Relaxed structures from a DFT study of the intrinsic stacking fault on (111) in a random zinc-blende Zn0.833Mg0.167Se alloy

They can include metastable forms and reference structures, such as a clean host or a free molecule. Learned potentials proposed many of the starting structures, and made any amorphous part.

The alloy (Mg12Se72Zn60), relaxed in r2SCAN:
144
Lattice="12.1204 -6.9977 0 0 13.9954 0 0 -2.3326 19.807" pbc="T T T"
Zn 10.141 -5.841 0.383
Zn 4.036 -2.298 0.406
Zn 8.074 -2.286 0.427
Zn 12.072 -2.328 0.447
Zn 2 1.142 0.442
Zn 6.073 1.165 0.406
Zn 10.112 1.17 0.431
Mg 4.015 4.642 0.444
Zn 8.114 4.626 0.386
Zn 1.979 8.178 0.393
Mg 6.058 8.164 0.397
Zn 0.037 11.65 0.403
Se 10.178 -5.808 2.832
Se 8.025 4.623 2.845
Se 4.056 -2.324 2.872
Se 12.091 -2.32 2.901
Se 8.058 -2.238 2.88
Se 2.034 1.161 2.905
Se 6.039 1.199 2.872
Se 10.101 1.183 2.896
Se 2.003 8.14 2.862
Se 5.992 8.119 2.947
Se 0.1 11.607 2.857
Se 4.013 4.661 2.994
Mg 8.093 -4.65 3.725
Zn 2.053 -1.167 3.71
Zn 6.038 -1.108 3.69
Zn 10.086 -1.136 3.717
Zn 0.033 2.35 3.71
Zn 4.033 2.329 3.748
Zn 8.065 2.319 3.705
Zn 1.977 5.828 3.715
Zn 6.057 5.792 3.74
Mg 10.131 5.796 3.698
Zn 0.015 9.306 3.709
Zn 3.987 9.341 3.683
Se 6.048 -1.056 6.148
Se 3.958 9.374 6.133
Se 10.056 -1.185 6.18
Se 2.022 -1.14 6.173
Se 0.005 2.317 6.181
Se 8.097 2.337 6.176
Se 12.105 2.317 6.177
Se 4.038 2.356 6.208
Se 1.911 5.782 6.162
Se 6.162 5.786 6.186
Se 8.144 -4.715 6.271
Se 10.157 5.802 6.25
Mg 6.049 -3.452 7.016
Zn 10.137 -3.506 7.029
Zn 0.023 0.009 7.036
Zn 4.022 0.035 7.006
Zn 8.078 0.028 7.005
Zn 12.057 -0.015 6.984
Zn 2 3.481 7.015
Zn 6.085 3.477 7.015
Zn 10.107 3.478 7.024
Zn 8.155 6.948 7.049
Mg 4.023 6.959 6.957
Zn 1.972 10.534 6.98
Se 12.041 -0.05 9.439
Se 2.01 10.573 9.439
Se 10.106 -3.515 9.488
Se 0.021 0.017 9.498
Se 4.028 0.043 9.469
Se 8.066 0.02 9.476
Se 2.012 3.495 9.484
Se 6.076 3.497 9.48
Se 10.116 3.48 9.482
Se 4.031 6.918 9.494
Se 8.172 6.937 9.496
Se 6.037 -3.414 9.561
Zn 10.13 -5.837 10.329
Zn 3.995 -2.259 10.312
Zn 8.11 -2.307 10.288
Zn 12.109 -2.349 10.306
Zn 2.022 1.183 10.323
Zn 6.045 1.181 10.292
Zn 10.093 1.161 10.292
Zn 4.043 4.616 10.323
Zn 8.107 4.625 10.323
Zn 12.112 4.684 10.294
Mg 6.088 8.141 10.337
Mg 1.981 8.168 10.328
Se 8.157 -2.363 12.737
Se 10.094 -5.84 12.804
Se 3.953 -2.281 12.77
Se 1.993 1.19 12.793
Se 5.991 1.204 12.753
Se 10.198 1.212 12.752
Se 8.089 4.625 12.793
Se 0.015 4.688 12.774
Se 4.033 4.657 12.793
Se 12.118 4.664 12.764
Se 6.061 8.066 12.871
Se 2.04 8.177 12.883
Zn 12.113 -7.018 13.577
Mg 6.049 -3.497 13.616
Zn 10.146 -3.497 13.604
Zn 4.007 0.027 13.605
Mg 8.106 0.031 13.598
Zn 2.011 3.52 13.602
Zn 6.045 3.506 13.624
Zn 10.125 3.507 13.616
Zn 8.093 6.94 13.635
Zn 0.025 7.002 13.647
Zn 4.03 6.96 13.664
Zn 1.992 10.518 13.651
Se 12.108 -7.097 16.028
Se 10.105 -3.411 16.068
Se 4.126 -0.04 16.066
Se 6.045 3.486 16.095
Se 10.107 3.477 16.086
Se 2 3.575 16.059
Se 7.998 6.932 16.092
Se 0.006 7.026 16.113
Se 4.037 7.009 16.119
Se 2.043 10.496 16.115
Se 6.082 -3.486 16.178
Se 8.113 0.017 16.157
Mg 10.076 -5.831 16.897
Zn 12.116 -2.286 16.928
Mg 2.025 1.152 16.888
Zn 6.091 1.162 16.916
Zn 8.082 4.617 16.91
Zn 4.029 4.681 16.888
Zn 2.028 8.168 16.924
Zn 6.045 8.173 16.932
Zn 0.007 11.613 16.919
Zn 4.055 -2.337 16.952
Zn 8.092 -2.301 16.96
Zn 10.121 1.173 16.954
Se 3.96 4.685 19.335
Se 6.064 -5.747 19.389
Se 4.033 -2.304 19.413
Se 8.101 -2.309 19.415
Se 12.1 -2.341 19.395
Se 1.92 1.118 19.442
Se 6.111 1.139 19.367
Se 10.144 1.155 19.413
Se 8.153 4.613 19.369
Se 2.04 8.169 19.385
Se 0.018 11.635 19.383
Se 10.069 -5.826 19.454

The alloy (Mg12Se72Zn60), relaxed in r2SCAN:
144
Lattice="12.1204 -6.9977 0 0 13.9954 0 2.0201 1.1663 19.8087" pbc="T T T"
Zn 8.077 -2.283 0.425
Zn 12.071 -2.325 0.444
Zn 2.002 1.139 0.444
Zn 6.069 1.167 0.408
Zn 10.109 1.175 0.434
Zn 8.113 4.631 0.383
Mg 4.015 4.652 0.439
Zn 12.157 4.653 0.402
Zn 1.979 8.18 0.392
Mg 6.061 8.168 0.397
Zn 10.148 8.154 0.382
Zn 4.037 11.699 0.404
Se 8.023 4.622 2.843
Se 10.182 8.184 2.831
Se 12.091 -2.318 2.9
Se 8.059 -2.238 2.878
Se 2.033 1.159 2.906
Se 6.038 1.2 2.874
Se 10.1 1.184 2.9
Se 12.219 4.606 2.857
Se 2.001 8.139 2.861
Se 5.994 8.118 2.946
Se 4.056 11.669 2.869
Se 4.013 4.66 2.991
Zn 12.154 -4.646 3.709
Zn 6.037 -1.108 3.684
Zn 10.087 -1.137 3.717
Zn 4.03 2.328 3.748
Zn 8.064 2.32 3.71
Zn 12.135 2.307 3.715
Zn 1.978 5.827 3.716
Zn 6.055 5.791 3.738
Mg 10.13 5.793 3.697
Zn 3.987 9.338 3.679
Mg 8.097 9.345 3.718
Zn 2.053 12.825 3.707
Se 6.048 -1.055 6.14
Se 3.959 9.37 6.128
Se 12.125 -4.673 6.18
Se 10.058 -1.183 6.181
Se 8.1 2.337 6.182
Se 12.108 2.319 6.185
Se 4.035 2.353 6.209
Se 1.918 5.783 6.163
Se 6.162 5.785 6.185
Se 10.153 5.8 6.25
Se 2.022 12.855 6.169
Se 8.15 9.285 6.262
Zn 10.137 -3.502 7.036
Zn 4.023 0.03 7.005
Zn 8.075 0.024 7.004
Zn 12.063 -0.018 6.984
Zn 2 3.483 7.02
Zn 6.082 3.474 7.013
Zn 10.109 3.479 7.038
Mg 4.029 6.959 6.967
Zn 8.152 6.955 7.04
Zn 12.142 7.01 7.019
Zn 1.979 10.536 6.982
Mg 6.051 10.542 6.999
Se 12.046 -0.061 9.438
Se 2.028 10.576 9.441
Se 10.099 -3.513 9.498
Se 4.031 0.027 9.468
Se 8.057 0.002 9.474
Se 2.009 3.494 9.491
Se 6.068 3.49 9.478
Se 10.119 3.482 9.501
Se 4.043 6.918 9.507
Se 8.164 6.951 9.486
Se 12.14 7.019 9.476
Se 6.037 10.573 9.54
Zn 12.104 -2.356 10.325
Zn 8.09 -2.324 10.304
Zn 10.085 1.141 10.272
Zn 2.024 1.172 10.305
Zn 6.042 1.173 10.29
Zn 4.041 4.614 10.332
Zn 8.09 4.641 10.302
Zn 12.136 4.699 10.285
Mg 1.983 8.169 10.316
Zn 10.133 8.154 10.318
Zn 4.021 11.724 10.334
Mg 6.091 8.156 10.362
Se 10.166 1.124 12.724
Se 12.216 4.716 12.748
Se 8.083 -2.424 12.761
Se 12.113 -2.341 12.8
Se 2.02 1.165 12.77
Se 5.988 1.203 12.751
Se 4.015 4.676 12.804
Se 8.011 4.702 12.763
Se 10.11 8.131 12.79
Se 4.053 11.68 12.803
Se 2.028 8.188 12.869
Se 6.054 8.159 12.907
Zn 10.097 -3.544 13.605
Zn 4.02 0.011 13.623
Mg 8.07 -0.018 13.606
Zn 12.144 -0.005 13.629
Zn 2.01 3.476 13.584
Zn 6.031 3.509 13.603
Mg 10.126 3.519 13.59
Zn 12.145 7.009 13.615
Zn 6.054 10.499 13.638
Zn 4.025 7 13.654
Zn 8.084 7.001 13.652
Zn 2.051 10.524 13.652
Se 2.001 3.4 16.034
Se 10.003 -3.559 16.067
Se 4.065 -0.002 16.094
Se 12.115 0.085 16.088
Se 6.148 3.454 16.066
Se 8.073 6.982 16.117
Se 12.125 6.979 16.085
Se 4.018 7.064 16.103
Se 2.032 10.537 16.117
Se 6.057 10.529 16.1
Se 8.102 0.01 16.168
Se 10.135 3.513 16.153
Zn 8.063 -2.319 16.935
Mg 12.083 -2.339 16.897
Zn 2.03 1.113 16.912
Zn 6.074 1.157 16.944
Mg 4.044 4.636 16.903
Zn 8.115 4.655 16.92
Zn 10.105 8.125 16.91
Zn 2.01 8.217 16.93
Zn 6.053 8.196 16.879
Zn 4.052 11.677 16.929
Zn 10.104 1.2 16.966
Zn 12.14 4.676 16.954
Se 5.983 8.196 19.331
Se 8.087 -2.245 19.389
Se 2.042 1.138 19.378
Se 6.053 1.194 19.408
Se 10.117 1.194 19.42
Se 8.13 4.638 19.371
Se 12.162 4.657 19.413
Se 10.178 8.119 19.369
Se 1.996 8.161 19.4
Se 4.062 11.672 19.387
Se 12.089 -2.328 19.455
Se 3.942 4.616 19.453

The alloy (Mg12Se72Zn60), relaxed in r2SCAN:
144
Lattice="12.1204 -6.9977 0 0 13.9954 0 -2.0201 1.1663 19.8087" pbc="T T T"
Zn 10.146 -5.84 0.378
Zn 4.031 -2.295 0.405
Zn 8.075 -2.285 0.426
Zn 12.072 -2.325 0.443
Zn 2.003 1.143 0.447
Zn 6.069 1.163 0.409
Zn 10.108 1.171 0.434
Zn 8.115 4.629 0.38
Mg 4.014 4.65 0.442
Zn 1.975 8.182 0.393
Mg 6.057 8.165 0.397
Zn 0.036 11.651 0.402
Se 10.182 -5.811 2.827
Se 8.025 4.62 2.841
Se 4.055 -2.324 2.87
Se 8.06 -2.237 2.879
Se 2.035 1.161 2.909
Se 6.038 1.198 2.874
Se 10.1 1.182 2.899
Se -0.027 4.678 2.898
Se 2.004 8.141 2.861
Se 5.994 8.118 2.947
Se 0.101 11.604 2.857
Se 4.012 4.66 2.994
Mg 8.098 -4.651 3.717
Zn 2.054 -1.168 3.709
Zn 6.038 -1.109 3.689
Zn 10.09 -1.139 3.714
Zn 8.064 2.319 3.708
Zn 0.032 2.351 3.71
Zn 1.977 5.83 3.717
Zn 6.056 5.789 3.737
Mg 10.131 5.793 3.693
Zn 0.016 9.304 3.71
Zn 3.989 9.341 3.681
Zn 4.034 2.328 3.753
Se 6.046 -1.054 6.145
Se 3.959 9.38 6.131
Se 10.064 -1.186 6.177
Se 2.023 -1.139 6.172
Se -0.002 2.321 6.183
Se 8.096 2.336 6.18
Se 4.037 2.355 6.215
Se 1.913 5.789 6.164
Se 6.159 5.783 6.183
Se 10.15 5.798 6.245
Se -0.012 9.313 6.179
Se 8.15 9.284 6.261
Mg 6.057 -3.452 7.006
Zn 10.132 -3.5 7.044
Zn 0.018 0.006 7.02
Zn 4.022 0.032 7.016
Zn 8.084 0.02 6.993
Zn 1.995 3.485 7.006
Zn 6.084 3.477 7.024
Zn 10.11 3.474 7.025
Zn -0.063 6.984 6.996
Mg 4.027 6.966 6.956
Zn 8.149 6.953 7.035
Zn 1.972 10.536 6.983
Se 2.013 10.575 9.442
Se 10.094 -3.507 9.508
Se 6.057 -3.421 9.549
Se 0.016 0.009 9.478
Se 4.03 0.031 9.483
Se 8.081 -0.002 9.459
Se 2.003 3.5 9.473
Se 6.079 3.496 9.493
Se 10.128 3.472 9.484
Se -0.083 6.949 9.453
Se 4.044 6.932 9.494
Se 8.163 6.949 9.479
Zn 10.132 -5.842 10.305
Zn 4.019 -2.29 10.309
Zn 8.094 -2.304 10.34
Zn 2.007 1.186 10.297
Zn 6.076 1.158 10.269
Zn 10.076 1.153 10.305
Zn -0.014 4.647 10.321
Zn 4.03 4.627 10.307
Zn 8.127 4.64 10.298
Mg 1.985 8.168 10.324
Zn -0.003 11.685 10.307
Mg 6.094 8.153 10.364
Se 6.128 1.123 12.72
Se 8.076 -2.338 12.812
Se 1.948 1.209 12.756
Se 10.112 1.182 12.773
Se -0.024 4.686 12.794
Se 3.972 4.698 12.768
Se 8.179 4.707 12.759
Se 10.102 8.16 12.772
Se 4.027 11.571 12.765
Se 0.021 11.674 12.782
Se 6.071 8.124 12.91
Se 2.007 8.165 12.879
Zn 10.096 -3.521 13.583
Mg 4.029 -0.017 13.605
Zn 8.12 0.004 13.607
Zn 1.987 3.514 13.603
Mg 6.087 3.514 13.596
Zn 10.142 3.506 13.619
Zn -0.023 7.012 13.627
Zn 2.006 10.494 13.643
Zn 6.051 10.469 13.63
Zn -0.017 13.999 13.615
Zn 4.018 6.993 13.673
Zn 8.125 6.994 13.65
Se 10.083 -3.599 16.033
Se 0.026 -0.007 16.089
Se 8.081 0.094 16.069
Se 2.103 3.454 16.066
Se 10.115 3.531 16.092
Se 4.019 6.979 16.134
Se 8.094 6.974 16.112
Se -0.029 7.069 16.079
Se 5.962 10.449 16.089
Se 2.016 10.525 16.102
Se 4.062 0.011 16.168
Se 6.093 3.515 16.158
Zn 4.016 -2.314 16.944
Mg 8.05 -2.328 16.894
Zn 2.032 1.156 16.942
Zn 10.091 1.222 16.928
Mg 0.002 4.644 16.897
Zn 4.069 4.65 16.928
Zn 6.061 8.126 16.907
Zn 10.12 8.111 16.92
Zn 2 8.194 16.883
Zn 0.007 11.672 16.921
Zn 6.068 1.199 16.961
Zn 8.108 4.665 16.954
Se 1.936 8.194 19.333
Se 4.041 -2.244 19.396
Se 2.011 1.194 19.406
Se 6.076 1.191 19.416
Se 10.076 1.163 19.396
Se -0.099 4.618 19.448
Se 4.088 4.635 19.376
Se 8.124 4.652 19.413
Se 6.135 8.118 19.369
Se 10.125 8.137 19.384
Se 0.018 11.671 19.381
Se 8.049 -2.326 19.452

The alloy (Mg12Se72Zn60), relaxed in r2SCAN:
144
Lattice="12.1204 -6.9977 0 0 13.9954 0 2.0201 1.1663 19.8083" pbc="T T T"
Zn 8.08 -2.278 0.429
Zn 12.072 -2.328 0.447
Zn 6.075 1.168 0.406
Zn 10.105 1.171 0.423
Mg 4.02 4.649 0.421
Zn 8.123 4.633 0.393
Zn 12.143 4.65 0.403
Zn 1.972 8.175 0.404
Mg 6.06 8.174 0.378
Zn 10.15 8.153 0.386
Zn 4.031 11.696 0.414
Zn 1.998 1.137 0.451
Se 8.028 4.624 2.848
Se 10.183 8.186 2.834
Se 12.094 -2.32 2.903
Se 8.06 -2.234 2.878
Se 2.033 1.16 2.911
Se 6.041 1.2 2.871
Se 10.098 1.183 2.889
Se 12.214 4.606 2.857
Se 2.003 8.136 2.869
Se 5.993 8.121 2.933
Se 4.055 11.667 2.877
Se 4.015 4.66 2.979
Zn 12.154 -4.647 3.716
Zn 6.038 -1.107 3.687
Zn 10.09 -1.135 3.713
Zn 4.033 2.331 3.744
Zn 8.066 2.32 3.707
Zn 12.132 2.305 3.709
Zn 1.983 5.823 3.719
Zn 6.053 5.795 3.73
Mg 10.131 5.797 3.706
Zn 3.991 9.336 3.685
Mg 8.094 9.347 3.714
Zn 2.05 12.825 3.706
Se 6.048 -1.056 6.142
Se 3.958 9.371 6.137
Se 12.127 -4.679 6.188
Se 10.06 -1.184 6.175
Se 8.097 2.335 6.177
Se 12.102 2.313 6.177
Se 4.037 2.354 6.205
Se 1.92 5.781 6.168
Se 6.159 5.789 6.177
Se 2.017 12.854 6.167
Se 10.151 5.8 6.257
Se 8.146 9.288 6.259
Zn 10.137 -3.502 7.03
Zn 4.02 0.03 7
Zn 8.08 0.023 7.002
Zn 12.061 -0.021 6.985
Zn 2.004 3.48 7.021
Zn 6.083 3.48 7.007
Zn 10.106 3.474 7.033
Mg 4.03 6.959 6.974
Zn 8.148 6.96 7.037
Zn 12.14 7.004 7.034
Zn 1.967 10.534 6.973
Mg 6.051 10.544 7.01
Se 12.045 -0.061 9.439
Se 2.001 10.577 9.431
Se 10.109 -3.509 9.49
Se 4.028 0.025 9.461
Se 8.072 0.005 9.471
Se 2.021 3.49 9.493
Se 6.079 3.498 9.472
Se 10.113 3.474 9.493
Se 4.051 6.919 9.516
Se 8.161 6.962 9.482
Se 12.138 7.01 9.494
Se 6.048 10.587 9.555
Zn 12.117 -2.36 10.314
Zn 8.113 -2.313 10.308
Zn 10.091 1.144 10.288
Zn 2.024 1.17 10.308
Zn 6.05 1.172 10.256
Zn 4.052 4.611 10.334
Zn 8.104 4.651 10.29
Zn 12.107 4.685 10.303
Mg 1.984 8.171 10.3
Zn 10.131 8.163 10.31
Zn 3.998 11.714 10.303
Mg 6.093 8.169 10.367
Se 10.17 1.131 12.745
Se 6.001 1.195 12.705
Se 8.084 4.753 12.746
Se 8.159 -2.367 12.764
Se 12.153 -2.353 12.783
Se 2.01 1.147 12.769
Se 4.052 4.663 12.803
Se 12.096 4.657 12.772
Se 2.015 8.17 12.847
Se 10.113 8.171 12.777
Se 3.941 11.623 12.757
Se 6.063 8.199 12.911
Zn 12.132 -4.687 13.593
Mg 6.041 -1.19 13.598
Zn 10.141 -1.176 13.586
Zn 4.012 2.319 13.588
Mg 8.088 2.349 13.6
Zn 12.126 2.338 13.631
Zn 2.03 5.839 13.597
Zn 6.069 5.852 13.627
Zn 10.11 5.854 13.595
Zn 1.976 12.819 13.61
Zn 4.011 9.336 13.655
Zn 8.123 9.331 13.653
Se 10.021 -1.103 16.047
Se 2.019 5.915 16.046
Se 12.141 -4.747 16.055
Se 4.039 2.234 16.051
Se 12.099 2.346 16.098
Se 10.122 5.817 16.066
Se 6.15 5.868 16.084
Se 4.032 9.352 16.11
Se 8.121 9.355 16.122
Se 2.017 12.788 16.081
Se 6.041 -1.173 16.158
Se 8.056 2.335 16.158
Zn 8.071 -2.301 16.932
Mg 12.089 -2.328 16.897
Zn 2.029 1.104 16.906
Zn 10.085 1.193 16.936
Mg 4.052 4.649 16.898
Zn 8.127 4.667 16.918
Zn 12.121 4.663 16.924
Zn 10.126 8.126 16.907
Zn 2.006 8.207 16.923
Zn 6.071 8.2 16.876
Zn 4.03 11.661 16.948
Zn 6.052 1.147 16.964
Se 5.976 8.198 19.33
Se 8.088 -2.229 19.389
Se 2.041 1.135 19.378
Se 6.051 1.194 19.426
Se 10.115 1.191 19.399
Se 8.147 4.641 19.371
Se 12.156 4.65 19.393
Se 10.183 8.116 19.37
Se 1.994 8.155 19.397
Se 4.051 11.666 19.405
Se 12.088 -2.329 19.457
Se 3.939 4.61 19.451

The alloy (Mg12Se72Zn60), relaxed in r2SCAN:
144
Lattice="12.1204 -6.9977 0 0 13.9954 0 -2.0201 1.1663 19.8076" pbc="T T T"
Zn 10.149 -5.844 0.389
Zn 4.022 -2.292 0.412
Zn 8.07 -2.278 0.424
Zn 2.007 1.134 0.439
Zn 6.062 1.166 0.413
Zn 10.103 1.172 0.426
Mg 4.02 4.642 0.417
Zn 8.115 4.632 0.389
Zn 1.975 8.181 0.406
Mg 6.054 8.173 0.377
Zn 0.034 11.647 0.405
Zn -0.045 4.667 0.46
Se 10.181 -5.812 2.837
Se 8.022 4.622 2.845
Se 4.052 -2.324 2.874
Se 8.057 -2.235 2.877
Se 2.034 1.159 2.902
Se 6.033 1.2 2.874
Se 10.097 1.182 2.893
Se -0.027 4.676 2.912
Se 2.003 8.14 2.871
Se 5.991 8.122 2.933
Se 0.097 11.602 2.858
Se 4.013 4.66 2.975
Mg 8.093 -4.649 3.714
Zn 2.049 -1.168 3.709
Zn 6.036 -1.108 3.687
Zn 10.086 -1.137 3.717
Zn 0.035 2.347 3.714
Zn 4.029 2.332 3.746
Zn 8.063 2.318 3.705
Zn 1.984 5.825 3.718
Zn 6.05 5.796 3.728
Mg 10.129 5.792 3.701
Zn 0.011 9.302 3.711
Zn 3.991 9.34 3.685
Se 6.049 -1.057 6.143
Se 3.961 9.375 6.137
Se 10.06 -1.183 6.179
Se 2.02 -1.142 6.17
Se 0.007 2.317 6.186
Se 8.098 2.334 6.175
Se 4.038 2.353 6.206
Se 1.922 5.781 6.167
Se 6.159 5.79 6.175
Se -0.017 9.311 6.179
Se 10.153 5.8 6.253
Se 8.148 9.289 6.26
Mg 6.055 -3.45 7.015
Zn 10.139 -3.502 7.032
Zn 0.022 0.006 7.031
Zn 4.022 0.029 7.003
Zn 8.079 0.023 7.005
Zn 2.004 3.48 7.017
Zn 6.085 3.48 7.003
Zn 10.107 3.475 7.03
Zn -0.056 6.977 6.987
Mg 4.03 6.962 6.97
Zn 8.149 6.959 7.033
Zn 1.969 10.532 6.977
Se -0.074 6.939 9.443
Se 1.998 10.57 9.435
Se 10.11 -3.508 9.494
Se 0.022 0.011 9.491
Se 4.029 0.022 9.465
Se 8.067 0.005 9.475
Se 2.02 3.488 9.487
Se 6.079 3.5 9.466
Se 10.111 3.477 9.49
Se 4.044 6.922 9.511
Se 8.159 6.963 9.478
Se 6.048 -3.409 9.561
Zn 10.134 -5.835 10.3
Zn 3.994 -2.288 10.306
Zn 8.114 -2.313 10.318
Zn 10.088 1.148 10.28
Zn 2.028 1.171 10.31
Zn 6.047 1.178 10.26
Zn 0.001 4.639 10.314
Zn 4.05 4.611 10.321
Zn 8.102 4.653 10.291
Mg 1.984 8.168 10.321
Zn -0.015 11.684 10.302
Mg 6.088 8.164 10.362
Se 10.167 1.137 12.734
Se 5.996 1.21 12.71
Se 8.082 4.754 12.748
Se 10.122 -5.835 12.764
Se 8.164 -2.371 12.777
Se 2.019 1.152 12.772
Se 0.049 4.643 12.784
Se 4.055 4.663 12.785
Se 3.934 11.614 12.761
Se -0.025 11.657 12.771
Se 2.022 8.161 12.874
Se 6.055 8.184 12.906
Mg 6.03 -1.18 13.577
Zn 10.162 -1.168 13.57
Zn 0.012 2.307 13.588
Zn 4.011 2.341 13.604
Mg 8.09 2.353 13.607
Zn 2.051 5.823 13.62
Zn 6.059 5.839 13.63
Zn 10.106 5.85 13.601
Zn 0.002 9.337 13.622
Zn 8.124 9.303 13.626
Zn 1.975 12.825 13.608
Zn 4.021 9.333 13.679
Se 10.106 -1.071 16.025
Se 0.002 2.242 16.048
Se 5.975 -1.102 16.124
Se 4.021 2.335 16.076
Se 6.089 5.809 16.093
Se 10.101 5.794 16.075
Se 2.113 5.869 16.077
Se -0.012 9.349 16.086
Se 8.113 9.256 16.083
Se 4.065 9.359 16.141
Se 1.998 12.824 16.078
Se 8.065 2.341 16.167
Zn 4.003 -2.297 16.937
Mg 8.066 -2.317 16.916
Zn 2.023 1.145 16.915
Zn 10.1 1.205 16.945
Mg 0.013 4.657 16.892
Zn 4.084 4.652 16.902
Zn 8.094 4.666 16.949
Zn 6.084 8.131 16.905
Zn 10.122 8.1 16.914
Zn 2.017 8.197 16.878
Zn -0.001 11.663 16.916
Zn 6.027 1.206 16.955
Se 1.93 8.193 19.33
Se 4.032 -2.229 19.392
Se 2.015 1.191 19.389
Se 6.063 1.199 19.414
Se 10.079 1.155 19.413
Se -0.104 4.61 19.445
Se 4.103 4.632 19.357
Se 8.12 4.656 19.412
Se 6.139 8.118 19.371
Se 10.124 8.131 19.383
Se 0.016 11.667 19.382
Se 8.049 -2.327 19.472

The alloy (Mg12Se72Zn60), relaxed in r2SCAN:
144
Lattice="12.1204 -6.9977 0 0 13.9954 0 0 -2.3326 19.8082" pbc="T T T"
Zn 10.153 -5.838 0.396
Zn 4.03 -2.301 0.407
Zn 8.075 -2.279 0.417
Zn 12.074 -2.329 0.446
Zn 1.999 1.139 0.446
Zn 6.07 1.163 0.408
Zn 10.107 1.166 0.433
Mg 4.011 4.648 0.431
Zn 8.121 4.633 0.392
Zn 1.972 8.178 0.4
Mg 6.054 8.181 0.379
Zn 0.033 11.646 0.4
Se 10.185 -5.81 2.842
Se 8.029 4.623 2.85
Se 4.054 -2.329 2.871
Se 12.094 -2.322 2.901
Se 8.057 -2.237 2.869
Se 2.034 1.16 2.907
Se 6.039 1.197 2.873
Se 10.098 1.179 2.895
Se 2.001 8.137 2.867
Se 5.991 8.122 2.934
Se 0.098 11.603 2.855
Se 4.013 4.66 2.986
Mg 8.093 -4.649 3.712
Zn 2.052 -1.169 3.706
Zn 6.037 -1.111 3.686
Zn 10.087 -1.141 3.712
Zn 4.034 2.329 3.745
Zn 8.065 2.318 3.707
Zn 0.037 2.35 3.718
Zn 1.98 5.824 3.719
Zn 6.055 5.795 3.73
Mg 10.134 5.794 3.707
Zn 0.012 9.303 3.709
Zn 3.989 9.337 3.684
Se 6.048 -1.056 6.142
Se 3.959 9.374 6.135
Se 10.058 -1.185 6.174
Se 2.019 -1.141 6.169
Se 0.009 2.319 6.189
Se 8.097 2.337 6.177
Se 12.101 2.317 6.176
Se 4.039 2.354 6.206
Se 1.918 5.781 6.167
Se 6.161 5.791 6.178
Se 8.147 -4.707 6.257
Se 10.155 5.801 6.26
Mg 6.054 -3.451 7.011
Zn 10.137 -3.503 7.03
Zn 0.023 0.008 7.039
Zn 4.02 0.03 7.004
Zn 8.079 0.024 7
Zn 12.06 -0.017 6.978
Zn 2.006 3.48 7.021
Zn 6.083 3.482 7.008
Zn 10.105 3.474 7.036
Mg 4.029 6.961 6.966
Zn 8.151 6.96 7.037
Zn 1.968 10.533 6.975
Se 12.044 -0.053 9.431
Se 2.002 10.57 9.432
Se 10.11 -3.512 9.489
Se 0.022 0.011 9.502
Se 4.026 0.023 9.466
Se 8.069 0.008 9.468
Se 2.022 3.486 9.492
Se 6.074 3.497 9.472
Se 10.107 3.471 9.498
Se 4.045 6.92 9.507
Se 8.164 6.961 9.482
Se 6.054 -3.412 9.555
Zn 10.133 -5.835 10.317
Zn 12.118 -2.351 10.294
Zn 4.002 -2.288 10.298
Zn 8.118 -2.307 10.305
Zn 10.089 1.14 10.293
Zn 2.027 1.171 10.326
Zn 6.047 1.171 10.26
Zn 4.048 4.616 10.328
Zn 8.097 4.651 10.294
Zn 12.105 4.68 10.296
Mg 1.984 8.165 10.312
Mg 6.089 8.162 10.358
Se 5.999 1.195 12.709
Se 10.113 -5.827 12.786
Se 3.949 -2.381 12.751
Se 8.168 -2.352 12.76
Se 10.17 1.12 12.751
Se 2.016 1.153 12.792
Se 12.094 4.645 12.763
Se 0.037 4.667 12.756
Se 4.048 4.677 12.795
Se 8.07 4.755 12.752
Se 2.019 8.155 12.863
Se 6.054 8.185 12.9
Zn 8.102 -4.655 13.617
Zn 1.977 -1.194 13.592
Mg 6.042 -1.192 13.599
Zn 10.159 -1.185 13.611
Mg 8.092 2.348 13.596
Zn 0.008 2.353 13.569
Zn 4.027 2.35 13.593
Zn 2.027 5.822 13.625
Zn 10.107 5.837 13.588
Zn 0.006 9.325 13.631
Zn 6.055 5.849 13.652
Zn 4.015 9.33 13.659
Se -0.001 2.427 16.022
Se 8.009 -4.595 16.071
Se 2.013 -1.257 16.054
Se 10.096 -1.155 16.085
Se 12.116 2.297 16.097
Se 4.132 2.373 16.058
Se 10.115 5.75 16.054
Se 2.019 5.838 16.087
Se 6.089 5.844 16.122
Se 4.02 9.334 16.117
Se 6.039 -1.161 16.159
Se 8.105 2.313 16.153
Mg 10.082 -5.825 16.896
Zn 8.075 -2.295 16.937
Zn 12.114 -2.291 16.923
Mg 2.032 1.163 16.884
Zn 6.091 1.166 16.938
Zn 10.115 1.15 16.949
Zn 8.102 4.638 16.931
Zn 4.044 4.691 16.883
Zn 2.019 8.156 16.918
Zn 6.043 8.194 16.906
Zn 0.005 11.608 16.913
Zn 4.03 -2.349 16.953
Se 3.954 4.695 19.333
Se 6.063 -5.726 19.369
Se 4.029 -2.308 19.417
Se 8.096 -2.303 19.4
Se 12.096 -2.342 19.395
Se 1.918 1.113 19.439
Se 6.116 1.141 19.387
Se 10.141 1.146 19.413
Se 8.161 4.626 19.389
Se 2.036 8.164 19.384
Se 0.019 11.632 19.382
Se 10.07 -5.827 19.456
